Relaxed crystal structures

Sr2ZnGe2OS6 (P-421m), relaxed in r2SCANh:
{"group": "P-42_1m", "cell": {"a": 9.435, "c": 6.201}, "sites": [["Sr", "4e", 0.1585, 0.6585, 0.4996], ["Zn", "2a", 0, 0, 0], ["Ge", "4e", 0.3738, 0.8738, 0.077], ["O", "2c", 0, 0.5, 0.8061], ["S", "4e", 0.366, 0.866, 0.7312], ["S", "8f", 0.0625, 0.1766, 0.7572]]}

Sr2ZnGe2O7 (P-421m), relaxed in r2SCANh:
{"group": "P-42_1m", "cell": {"a": 8.14, "c": 5.319}, "sites": [["Sr", "4e", 0.1651, 0.6651, 0.4931], ["Zn", "2a", 0, 0, 0], ["Ge", "4e", 0.3571, 0.8571, 0.0477], ["O", "2c", 0, 0.5, 0.8207], ["O", "4e", 0.3616, 0.8616, 0.7252], ["O", "8f", 0.0821, 0.179, 0.794]]}

Sr2MgGe2O7 (P-421m), relaxed in r2SCANh:
{"group": "P-42_1m", "cell": {"a": 8.159, "c": 5.307}, "sites": [["Sr", "4e", 0.1652, 0.6652, 0.4916], ["Mg", "2a", 0, 0, 0], ["Ge", "4e", 0.3574, 0.8574, 0.0505], ["O", "2c", 0, 0.5, 0.818], ["O", "4e", 0.3616, 0.8616, 0.7266], ["O", "8f", 0.0818, 0.1785, 0.7958]]}

Sr2MgGe2O7 (P-421m), relaxed in PBE0:
{"group": "P-42_1m", "cell": {"a": 8.185, "c": 5.332}, "sites": [["Sr", "4e", 0.1658, 0.6658, 0.4908], ["Mg", "2a", 0, 0, 0], ["Ge", "4e", 0.3575, 0.8575, 0.0507], ["O", "2c", 0, 0.5, 0.8171], ["O", "4e", 0.3614, 0.8614, 0.7277], ["O", "8f", 0.0825, 0.1785, 0.7968]]}

Ba2MgGe2O7 (P-421m), relaxed in r2SCANh:
{"group": "P-42_1m", "cell": {"a": 8.371, "c": 5.551}, "sites": [["Ba", "4e", 0.1651, 0.6651, 0.4911], ["Mg", "2a", 0, 0, 0], ["Ge", "4e", 0.359, 0.859, 0.042], ["O", "2c", 0, 0.5, 0.8406], ["O", "4e", 0.3612, 0.8612, 0.7319], ["O", "8f", 0.0793, 0.1832, 0.8151]]}

Ca2MgGe2O7 (P-421m), relaxed in r2SCANh:
{"group": "P-42_1m", "cell": {"a": 7.97, "c": 5.133}, "sites": [["Ca", "4e", 0.1662, 0.6662, 0.4896], ["Mg", "2a", 0, 0, 0], ["Ge", "4e", 0.3556, 0.8556, 0.0595], ["O", "2c", 0, 0.5, 0.7965], ["O", "4e", 0.3606, 0.8606, 0.7251], ["O", "8f", 0.0864, 0.173, 0.7787]]}

Ba2CaGe2O7 (P-421m), relaxed in r2SCANh:
{"group": "P-42_1m", "cell": {"a": 8.742, "c": 5.522}, "sites": [["Ba", "4e", 0.1659, 0.6659, 0.4931], ["Ca", "2a", 0, 0, 0], ["Ge", "4e", 0.3636, 0.8636, 0.0636], ["O", "2c", 0, 0.5, 0.8281], ["O", "4e", 0.3585, 0.8585, 0.7518], ["O", "8f", 0.0759, 0.1985, 0.7856]]}

GeSiO4 (P-421m), relaxed in r2SCANh:
{"group": "P-42_1m", "cell": {"a": 7.158, "c": 7.195}, "sites": [["Ge", "2a", 0, 0, 0], ["Ge", "2c", 0, 0.5, 0.4232], ["Si", "4e", 0.2882, 0.7882, 0.2443], ["O", "4e", 0.1309, 0.6309, 0.2723], ["O", "4e", 0.3581, 0.8581, 0.4454], ["O", "8f", 0.1983, 0.9628, 0.1331]]}
